Relaxed structures from a DFT study of O at the coincidence interface of Mo(110) with Ti(0001)

They can include metastable forms and reference structures, such as a clean host or a free molecule. Learned potentials proposed many of the starting structures, and made any amorphous part.

A slab (Mo90OTi56, net moment 13.5 μB), relaxed in r2SCAN with the first 29 atoms held:
147
Lattice="0 7.7175 0 -13.6428 0 0 0 0 33.23" pbc="T T F"
Ti -8.291 3.054 13.339
Ti -9.329 5.986 13.331
Ti -7.268 0.128 13.408
Ti -10.351 1.197 13.42
Ti -13.25 1.734 13.438
Ti -2.464 1.994 13.427
Ti -5.329 2.305 13.435
Ti -11.328 4.028 13.448
Ti -0.557 4.403 13.429
Ti -3.414 4.654 13.423
Ti -6.286 5.035 13.434
Ti -1.513 7.059 13.43
Ti -4.371 7.33 13.424
Ti -12.299 6.763 13.455
Mo -11.559 0.61 15.735
Mo -0.627 0.633 15.671
Mo -8.83 0.688 15.682
Mo -3.367 0.73 15.662
Mo -6.092 0.772 15.713
Mo -12.452 3.169 15.702
Mo -9.736 3.237 15.693
Mo -1.538 3.235 15.662
Mo -7.003 3.317 15.715
Mo -4.283 3.332 15.669
Mo -13.357 5.752 15.683
Mo -10.648 5.784 15.722
Mo -2.453 5.841 15.659
Mo -7.922 5.859 15.689
Mo -5.194 5.923 15.683
O -1.205 0.911 5.429
Ti -2.781 0.376 6.395
Ti -0.878 2.541 6.404
Ti -13.586 7.548 6.408
Ti -5.753 0.887 6.517
Ti -6.756 3.632 6.539
Ti -4.771 5.859 6.518
Ti -7.713 6.393 6.529
Ti -8.679 1.433 6.567
Ti -11.553 2.037 6.646
Ti -3.871 3.128 6.584
Ti -9.658 4.222 6.556
Ti -12.586 4.775 6.552
Ti -1.898 5.266 6.601
Ti -10.631 6.99 6.599
Ti -7.34 0.347 8.72
Ti -13.252 1.501 8.7
Ti -2.46 2.042 8.67
Ti -5.44 2.543 8.733
Ti -8.352 3.132 8.739
Ti -0.53 4.227 8.72
Ti -6.371 5.324 8.7
Ti -12.281 6.504 8.717
Ti -1.503 7.032 8.684
Ti -4.398 7.545 8.674
Ti -10.266 0.96 8.803
Ti -11.264 3.776 8.768
Ti -3.496 4.785 8.761
Ti -9.292 5.902 8.754
Ti -2.868 0.359 11.074
Ti -5.743 0.792 11.109
Ti -0.943 2.629 11.091
Ti -3.831 3.058 11.112
Ti -6.681 3.537 11.106
Ti -1.897 5.368 11.11
Ti -4.798 5.8 11.112
Ti -7.649 6.266 11.127
Ti -13.606 7.619 11.109
Ti -8.642 1.312 11.155
Ti -11.674 2.097 11.154
Ti -9.677 4.134 11.15
Ti -12.629 4.877 11.154
Ti -10.699 6.985 11.152
Mo -10.629 1.949 17.925
Mo -13.37 1.958 17.889
Mo -7.923 1.991 17.935
Mo -5.19 1.994 17.885
Mo -2.458 1.977 17.867
Mo -11.542 4.519 17.91
Mo -8.825 4.548 17.943
Mo -0.636 4.532 17.875
Mo -6.104 4.572 17.895
Mo -3.369 4.557 17.866
Mo -12.459 7.097 17.902
Mo -9.725 7.103 17.941
Mo -7.016 7.144 17.913
Mo -4.279 7.134 17.875
Mo -1.547 7.112 17.869
Mo -11.559 0.684 20.131
Mo -8.821 0.688 20.137
Mo -6.088 0.691 20.123
Mo -3.365 0.693 20.108
Mo -0.643 0.682 20.113
Mo -12.467 3.253 20.123
Mo -9.736 3.262 20.139
Mo -6.996 3.261 20.131
Mo -4.274 3.269 20.111
Mo -1.551 3.259 20.108
Mo -13.376 5.824 20.117
Mo -10.649 5.833 20.137
Mo -7.907 5.831 20.136
Mo -5.181 5.84 20.115
Mo -2.458 5.834 20.106
Mo -2.457 1.975 22.346
Mo -3.365 4.547 22.345
Mo -0.642 4.547 22.347
Mo -4.273 7.12 22.347
Mo -1.55 7.119 22.346
Mo -13.376 1.975 22.35
Mo -10.644 1.973 22.362
Mo -7.912 1.975 22.36
Mo -5.182 1.975 22.352
Mo -11.556 4.546 22.36
Mo -8.823 4.547 22.36
Mo -6.092 4.547 22.357
Mo -12.466 7.119 22.355
Mo -9.734 7.119 22.361
Mo -7.002 7.12 22.359
Mo -11.557 0.689 24.596
Mo -8.823 0.688 24.599
Mo -6.091 0.687 24.594
Mo -3.365 0.688 24.588
Mo -0.641 0.688 24.589
Mo -12.466 3.261 24.594
Mo -9.735 3.26 24.599
Mo -7.001 3.26 24.596
Mo -4.274 3.26 24.59
Mo -1.55 3.261 24.588
Mo -13.375 5.833 24.592
Mo -10.646 5.833 24.597
Mo -7.912 5.833 24.598
Mo -5.182 5.832 24.592
Mo -2.458 5.833 24.587
Mo -13.376 1.977 26.719
Mo -10.646 1.977 26.72
Mo -7.913 1.972 26.72
Mo -5.182 1.971 26.719
Mo -2.457 1.974 26.718
Mo -11.556 4.55 26.72
Mo -8.824 4.546 26.719
Mo -6.092 4.543 26.719
Mo -3.365 4.545 26.718
Mo -0.642 4.55 26.718
Mo -12.466 7.123 26.719
Mo -9.735 7.121 26.72
Mo -7.002 7.116 26.72
Mo -4.273 7.117 26.718
Mo -1.55 7.121 26.718

A slab (Mo90OTi56, net moment 14.4 μB), relaxed in r2SCAN with the first 29 atoms held:
147
Lattice="0 7.7175 0 -13.6428 0 0 0 0 33.23" pbc="T T F"
Ti -8.291 3.054 13.339
Ti -9.329 5.986 13.331
Ti -7.268 0.128 13.408
Ti -10.351 1.197 13.42
Ti -13.25 1.734 13.438
Ti -2.464 1.994 13.427
Ti -5.329 2.305 13.435
Ti -11.328 4.028 13.448
Ti -0.557 4.403 13.429
Ti -3.414 4.654 13.423
Ti -6.286 5.035 13.434
Ti -1.513 7.059 13.43
Ti -4.371 7.33 13.424
Ti -12.299 6.763 13.455
Mo -11.559 0.61 15.735
Mo -0.627 0.633 15.671
Mo -8.83 0.688 15.682
Mo -3.367 0.73 15.662
Mo -6.092 0.772 15.713
Mo -12.452 3.169 15.702
Mo -9.736 3.237 15.693
Mo -1.538 3.235 15.662
Mo -7.003 3.317 15.715
Mo -4.283 3.332 15.669
Mo -13.357 5.752 15.683
Mo -10.648 5.784 15.722
Mo -2.453 5.841 15.659
Mo -7.922 5.859 15.689
Mo -5.194 5.923 15.683
O -6.43 5.293 5.556
Ti -6.757 3.586 6.359
Ti -4.777 5.833 6.401
Ti -7.759 6.391 6.414
Ti -2.829 0.334 6.49
Ti -8.708 1.423 6.542
Ti -11.621 2.017 6.533
Ti -0.874 2.563 6.545
Ti -1.865 5.337 6.501
Ti -13.548 7.541 6.531
Ti -5.765 0.913 6.608
Ti -3.75 3.093 6.556
Ti -12.611 4.789 6.551
Ti -10.631 6.995 6.605
Ti -9.698 4.188 6.679
Ti -7.398 0.311 8.721
Ti -13.206 1.508 8.736
Ti -2.495 1.998 8.712
Ti -5.415 2.628 8.693
Ti -8.235 3.097 8.721
Ti -0.59 4.269 8.721
Ti -3.46 4.811 8.701
Ti -12.247 6.478 8.742
Ti -1.505 7.011 8.7
Ti -4.409 7.499 8.694
Ti -10.302 1.033 8.761
Ti -11.342 3.716 8.762
Ti -6.395 5.32 8.807
Ti -9.282 5.941 8.773
Ti -2.87 0.355 11.105
Ti -5.746 0.805 11.089
Ti -0.941 2.638 11.118
Ti -3.833 3.074 11.104
Ti -6.682 3.539 11.084
Ti -9.678 4.129 11.124
Ti -1.909 5.37 11.11
Ti -4.808 5.788 11.088
Ti -7.635 6.261 11.124
Ti -10.701 7.003 11.146
Ti -13.611 7.616 11.137
Ti -8.653 1.307 11.151
Ti -11.671 2.093 11.163
Ti -12.632 4.873 11.154
Mo -10.629 1.948 17.925
Mo -13.371 1.957 17.889
Mo -7.924 1.99 17.934
Mo -5.19 1.993 17.886
Mo -2.458 1.976 17.867
Mo -11.543 4.518 17.91
Mo -8.825 4.548 17.943
Mo -0.637 4.532 17.875
Mo -6.105 4.571 17.895
Mo -3.369 4.557 17.867
Mo -12.459 7.096 17.902
Mo -9.725 7.103 17.941
Mo -7.017 7.143 17.913
Mo -4.279 7.133 17.875
Mo -1.548 7.112 17.869
Mo -11.559 0.683 20.131
Mo -8.822 0.687 20.138
Mo -6.089 0.69 20.124
Mo -3.366 0.692 20.108
Mo -0.643 0.681 20.113
Mo -12.467 3.252 20.123
Mo -9.737 3.261 20.139
Mo -6.997 3.259 20.131
Mo -4.274 3.268 20.111
Mo -1.552 3.257 20.108
Mo -13.376 5.822 20.117
Mo -10.65 5.832 20.137
Mo -7.908 5.83 20.136
Mo -5.182 5.839 20.116
Mo -2.458 5.833 20.106
Mo -2.458 1.973 22.346
Mo -3.366 4.546 22.345
Mo -0.643 4.545 22.347
Mo -4.274 7.118 22.347
Mo -1.551 7.118 22.346
Mo -13.377 1.973 22.351
Mo -10.645 1.972 22.362
Mo -7.913 1.973 22.361
Mo -5.183 1.973 22.352
Mo -11.556 4.544 22.36
Mo -8.824 4.545 22.361
Mo -6.093 4.546 22.357
Mo -12.467 7.118 22.355
Mo -9.734 7.117 22.361
Mo -7.003 7.118 22.36
Mo -11.558 0.687 24.596
Mo -8.824 0.686 24.599
Mo -6.092 0.685 24.594
Mo -3.366 0.686 24.588
Mo -0.642 0.686 24.589
Mo -12.467 3.26 24.594
Mo -9.736 3.259 24.599
Mo -7.002 3.258 24.596
Mo -4.275 3.259 24.59
Mo -1.551 3.259 24.588
Mo -13.376 5.832 24.592
Mo -10.647 5.831 24.597
Mo -7.913 5.831 24.598
Mo -5.183 5.83 24.592
Mo -2.458 5.831 24.587
Mo -13.377 1.975 26.719
Mo -10.647 1.975 26.72
Mo -7.914 1.97 26.72
Mo -5.183 1.969 26.719
Mo -2.458 1.972 26.718
Mo -11.558 4.548 26.72
Mo -8.825 4.544 26.72
Mo -6.093 4.541 26.719
Mo -3.366 4.543 26.718
Mo -0.643 4.548 26.718
Mo -12.467 7.12 26.719
Mo -9.736 7.119 26.72
Mo -7.003 7.114 26.72
Mo -4.274 7.115 26.718
Mo -1.551 7.119 26.718

A slab (Mo90OTi56, net moment 14.3 μB), relaxed in r2SCAN with the first 29 atoms held:
147
Lattice="0 7.7175 0 -13.6428 0 0 0 0 33.23" pbc="T T F"
Ti -8.291 3.054 13.339
Ti -9.329 5.986 13.331
Ti -7.268 0.128 13.408
Ti -10.351 1.197 13.42
Ti -13.25 1.734 13.438
Ti -2.464 1.994 13.427
Ti -5.329 2.305 13.435
Ti -11.328 4.028 13.448
Ti -0.557 4.403 13.429
Ti -3.414 4.654 13.423
Ti -6.286 5.035 13.434
Ti -1.513 7.059 13.43
Ti -4.371 7.33 13.424
Ti -12.299 6.763 13.455
Mo -11.559 0.61 15.735
Mo -0.627 0.633 15.671
Mo -8.83 0.688 15.682
Mo -3.367 0.73 15.662
Mo -6.092 0.772 15.713
Mo -12.452 3.169 15.702
Mo -9.736 3.237 15.693
Mo -1.538 3.235 15.662
Mo -7.003 3.317 15.715
Mo -4.283 3.332 15.669
Mo -13.357 5.752 15.683
Mo -10.648 5.784 15.722
Mo -2.453 5.841 15.659
Mo -7.922 5.859 15.689
Mo -5.194 5.923 15.683
O -10.309 0.905 5.603
Ti -11.642 2.017 6.434
Ti -10.627 6.912 6.405
Ti -2.874 0.346 6.51
Ti -5.757 0.872 6.504
Ti -8.66 1.44 6.452
Ti -0.896 2.588 6.545
Ti -3.802 3.09 6.498
Ti -6.723 3.596 6.515
Ti -12.603 4.763 6.526
Ti -1.885 5.311 6.483
Ti -4.779 5.824 6.53
Ti -7.663 6.371 6.599
Ti -13.612 7.526 6.622
Ti -9.638 4.243 6.676
Ti -7.356 0.389 8.721
Ti -13.186 1.552 8.733
Ti -2.477 2.013 8.701
Ti -5.373 2.543 8.692
Ti -11.321 3.695 8.741
Ti -0.557 4.315 8.714
Ti -3.442 4.754 8.705
Ti -6.382 5.271 8.719
Ti -12.17 6.481 8.704
Ti -1.573 6.985 8.717
Ti -4.466 7.512 8.709
Ti -8.3 3.098 8.755
Ti -9.338 5.991 8.771
Ti -10.304 1.002 8.872
Ti -2.876 0.36 11.107
Ti -5.751 0.8 11.104
Ti -8.663 1.289 11.139
Ti -11.669 2.094 11.147
Ti -0.939 2.64 11.113
Ti -3.831 3.063 11.107
Ti -6.673 3.522 11.109
Ti -9.689 4.136 11.129
Ti -12.63 4.873 11.143
Ti -1.913 5.36 11.115
Ti -4.79 5.781 11.109
Ti -7.635 6.262 11.124
Ti -10.715 6.998 11.127
Ti -13.605 7.612 11.119
Mo -10.629 1.949 17.925
Mo -13.37 1.957 17.889
Mo -7.923 1.99 17.935
Mo -5.19 1.994 17.886
Mo -2.458 1.976 17.867
Mo -11.542 4.519 17.91
Mo -8.825 4.548 17.943
Mo -0.636 4.532 17.875
Mo -6.104 4.572 17.895
Mo -3.368 4.557 17.866
Mo -12.459 7.097 17.902
Mo -9.724 7.103 17.941
Mo -7.016 7.144 17.914
Mo -4.279 7.134 17.874
Mo -1.547 7.112 17.869
Mo -11.558 0.684 20.131
Mo -8.821 0.688 20.138
Mo -6.088 0.691 20.124
Mo -3.365 0.693 20.108
Mo -0.643 0.682 20.113
Mo -12.466 3.253 20.123
Mo -9.736 3.262 20.139
Mo -6.996 3.261 20.131
Mo -4.273 3.269 20.111
Mo -1.551 3.259 20.108
Mo -13.375 5.824 20.117
Mo -10.649 5.833 20.137
Mo -7.907 5.831 20.136
Mo -5.181 5.84 20.116
Mo -2.458 5.835 20.106
Mo -2.457 1.975 22.346
Mo -3.365 4.547 22.345
Mo -0.642 4.547 22.347
Mo -4.273 7.12 22.347
Mo -1.55 7.119 22.346
Mo -13.376 1.975 22.351
Mo -10.644 1.973 22.362
Mo -7.912 1.974 22.36
Mo -5.182 1.975 22.352
Mo -11.555 4.546 22.36
Mo -8.823 4.547 22.361
Mo -6.092 4.547 22.357
Mo -12.466 7.119 22.355
Mo -9.733 7.118 22.361
Mo -7.002 7.12 22.36
Mo -11.557 0.689 24.596
Mo -8.823 0.688 24.599
Mo -6.091 0.687 24.594
Mo -3.365 0.688 24.588
Mo -0.641 0.688 24.589
Mo -12.466 3.261 24.594
Mo -9.735 3.26 24.599
Mo -7.001 3.26 24.596
Mo -4.274 3.26 24.59
Mo -1.549 3.26 24.588
Mo -13.375 5.833 24.592
Mo -10.646 5.833 24.597
Mo -7.912 5.833 24.598
Mo -5.182 5.832 24.592
Mo -2.457 5.833 24.587
Mo -13.376 1.977 26.719
Mo -10.646 1.977 26.72
Mo -7.912 1.972 26.72
Mo -5.182 1.971 26.719
Mo -2.457 1.974 26.718
Mo -11.556 4.55 26.72
Mo -8.824 4.546 26.72
Mo -6.091 4.543 26.719
Mo -3.364 4.545 26.718
Mo -0.642 4.55 26.718
Mo -12.466 7.122 26.719
Mo -9.735 7.121 26.72
Mo -7.002 7.116 26.72
Mo -4.272 7.116 26.718
Mo -1.549 7.121 26.718

A slab (Mo90OTi56, net moment 15.3 μB), relaxed in r2SCAN with the first 29 atoms held:
147
Lattice="0 7.7175 0 -13.6428 0 0 0 0 33.23" pbc="T T F"
Ti -8.291 3.054 13.339
Ti -9.329 5.986 13.331
Ti -7.268 0.128 13.408
Ti -10.351 1.197 13.42
Ti -13.25 1.734 13.438
Ti -2.464 1.994 13.427
Ti -5.329 2.305 13.435
Ti -11.328 4.028 13.448
Ti -0.557 4.403 13.429
Ti -3.414 4.654 13.423
Ti -6.286 5.035 13.434
Ti -1.513 7.059 13.43
Ti -4.371 7.33 13.424
Ti -12.299 6.763 13.455
Mo -11.559 0.61 15.735
Mo -0.627 0.633 15.671
Mo -8.83 0.688 15.682
Mo -3.367 0.73 15.662
Mo -6.092 0.772 15.713
Mo -12.452 3.169 15.702
Mo -9.736 3.237 15.693
Mo -1.538 3.235 15.662
Mo -7.003 3.317 15.715
Mo -4.283 3.332 15.669
Mo -13.357 5.752 15.683
Mo -10.648 5.784 15.722
Mo -2.453 5.841 15.659
Mo -7.922 5.859 15.689
Mo -5.194 5.923 15.683
Ti -2.848 0.354 6.503
Ti -5.77 0.87 6.513
Ti -8.692 1.436 6.549
Ti -0.888 2.576 6.523
Ti -3.815 3.099 6.499
Ti -6.746 3.624 6.52
Ti -12.585 4.787 6.544
Ti -1.869 5.323 6.512
Ti -4.791 5.841 6.506
Ti -7.722 6.387 6.532
Ti -13.558 7.544 6.534
Ti -11.605 2.021 6.558
Ti -9.655 4.205 6.571
Ti -10.628 6.974 6.573
Ti -7.36 0.356 8.717
Ti -13.221 1.524 8.727
Ti -2.49 2.038 8.696
Ti -5.396 2.556 8.691
Ti -8.326 3.122 8.738
Ti -11.282 3.736 8.742
Ti -0.551 4.273 8.715
Ti -3.461 4.777 8.698
Ti -6.382 5.313 8.699
Ti -12.253 6.492 8.735
Ti -1.524 7.015 8.701
Ti -4.431 7.523 8.696
Ti -10.294 0.976 8.756
Ti -9.306 5.911 8.755
Ti -2.872 0.361 11.104
Ti -5.747 0.802 11.102
Ti -0.94 2.639 11.117
Ti -3.835 3.068 11.105
Ti -6.679 3.531 11.103
Ti -9.684 4.14 11.144
Ti -1.906 5.366 11.109
Ti -4.793 5.789 11.104
Ti -7.641 6.264 11.126
Ti -13.61 7.616 11.132
Ti -8.656 1.306 11.153
Ti -11.661 2.09 11.156
Ti -12.625 4.869 11.15
Ti -10.698 6.998 11.151
Mo -13.373 1.957 17.889
Mo -10.628 1.95 17.924
Mo -7.922 1.991 17.933
Mo -5.188 1.993 17.887
Mo -2.458 1.977 17.866
Mo -11.544 4.519 17.909
Mo -8.822 4.55 17.943
Mo -0.637 4.533 17.874
Mo -6.103 4.572 17.894
Mo -3.369 4.557 17.869
Mo -12.458 7.098 17.899
Mo -9.724 7.103 17.938
Mo -7.014 7.145 17.914
Mo -4.279 7.134 17.874
Mo -1.548 7.112 17.87
Mo -11.56 0.685 20.126
Mo -8.819 0.689 20.136
Mo -6.087 0.692 20.124
Mo -3.365 0.692 20.111
Mo -0.642 0.684 20.11
Mo -12.465 3.253 20.119
Mo -9.736 3.263 20.135
Mo -6.993 3.263 20.132
Mo -4.273 3.27 20.114
Mo -1.553 3.258 20.11
Mo -13.377 5.824 20.118
Mo -10.649 5.835 20.133
Mo -7.906 5.83 20.133
Mo -5.181 5.84 20.12
Mo -2.458 5.834 20.107
Mo -13.378 1.973 22.349
Mo -3.363 4.547 22.349
Mo -0.639 4.544 22.343
Mo -12.466 7.117 22.35
Mo -4.271 7.121 22.344
Mo -10.644 1.974 22.358
Mo -7.914 1.979 22.353
Mo -5.18 1.975 22.354
Mo -2.458 1.975 22.351
Mo -11.556 4.544 22.356
Mo -8.819 4.55 22.356
Mo -6.088 4.548 22.365
Mo -9.734 7.121 22.353
Mo -6.999 7.128 22.361
Mo -1.557 7.117 22.352
Mo -11.556 0.687 24.588
Mo -8.82 0.693 24.595
Mo -6.091 0.681 24.577
Mo -3.372 0.682 24.603
Mo -0.637 0.681 24.583
Mo -12.46 3.259 24.589
Mo -9.734 3.265 24.587
Mo -6.996 3.259 24.608
Mo -4.269 3.258 24.607
Mo -1.546 3.261 24.597
Mo -13.372 5.829 24.586
Mo -10.642 5.835 24.591
Mo -7.918 5.843 24.582
Mo -5.173 5.83 24.609
Mo -2.444 5.827 24.576
Mo -2.353 1.909 26.708
Mo -13.356 1.956 26.727
Mo -10.652 1.98 26.719
Mo -7.927 1.978 26.697
Mo -11.547 4.537 26.713
Mo -0.654 4.541 26.722
Mo -8.82 4.555 26.721
Mo -12.464 7.107 26.714
Mo -9.729 7.123 26.711
Mo -6.984 7.129 26.717
Mo -4.271 7.149 26.705
Mo -1.54 7.079 26.724
Mo -5.166 1.986 26.795
Mo -3.353 4.512 26.797
Mo -6.155 4.599 26.752
O -4.788 3.629 27.934
